Relaxed structures: RaIn2P2

One point defect at a time was put into RaIn2P2: In vacancy; P interstitial. The perfect cell has 30 atoms. Its lattice was held, and the atoms relaxed.

A neutral In vacancy in RaIn2P2 (P63/mmc), 30-atom cell, spin-polarized, relaxed in r2SCAN (VASP):
{"group": "P31m", "cell": {"a": 7.32, "c": 18.811}, "sites": [["In", "1a", 0, 0, 0.337], ["In", "2b", "1/3", "2/3", 0.1682], ["In", "2b", "1/3", "2/3", 0.3164], ["In", "3c", 0, 0.3321, 0.6769], ["In", "3c", 0, 0.3349, 0.8262], ["P", "1a", 0, 0, 0.6163], ["P", "1a", 0, 0, 0.8795], ["P", "2b", "1/3", "2/3", 0.6181], ["P", "2b", "1/3", "2/3", 0.8818], ["P", "3c", 0, 0.3326, 0.378], ["P", "3c", 0, 0.3382, 0.1192], ["Ra", "3c", 0, 0.6609, 0.5017], ["Ra", "3c", 0, 0.674, 0.0056]]}

A neutral In vacancy in RaIn2P2 (P63/mmc), 30-atom cell, spin-polarized, relaxed in PBEsol (VASP):
{"group": "P31m", "cell": {"a": 7.267, "c": 18.526}, "sites": [["In", "1a", 0, 0, 0.3327], ["In", "2b", "1/3", "2/3", 0.1674], ["In", "2b", "1/3", "2/3", 0.3169], ["In", "3c", 0, 0.3321, 0.6762], ["In", "3c", 0, 0.3347, 0.827], ["P", "1a", 0, 0, 0.6154], ["P", "1a", 0, 0, 0.8812], ["P", "2b", "1/3", "2/3", 0.6173], ["P", "2b", "1/3", "2/3", 0.8832], ["P", "3c", 0, 0.3328, 0.3783], ["P", "3c", 0, 0.3335, 0.1198], ["Ra", "3c", 0, 0.6614, 0.5006], ["Ra", "3c", 0, 0.6725, 0.0067]]}

A neutral P interstitial in RaIn2P2 (P63/mmc), 30-atom cell, spin-polarized, relaxed in r2SCAN (VASP):
{"group": "P-62m", "cell": {"a": 7.32, "c": 18.811}, "sites": [["In", "6i", 0, 0.3257, 0.078], ["In", "6i", 0, 0.6663, 0.4263], ["P", "1a", 0, 0, 0], ["P", "6i", 0, 0.3322, 0.3695], ["P", "6i", 0, 0.6579, 0.1354], ["Ra", "2e", 0, 0, 0.2513], ["Ra", "4h", "1/3", "2/3", 0.2534]]}

A neutral P interstitial in RaIn2P2 (P63/mmc), 30-atom cell, spin-polarized, relaxed in PBEsol (VASP):
{"group": "P-62m", "cell": {"a": 7.267, "c": 18.526}, "sites": [["In", "6i", 0, 0.3278, 0.0782], ["In", "6i", 0, 0.6662, 0.4257], ["P", "1a", 0, 0, 0], ["P", "6i", 0, 0.3322, 0.3683], ["P", "6i", 0, 0.6588, 0.1357], ["Ra", "2e", 0, 0, 0.2512], ["Ra", "4h", "1/3", "2/3", 0.2531]]}
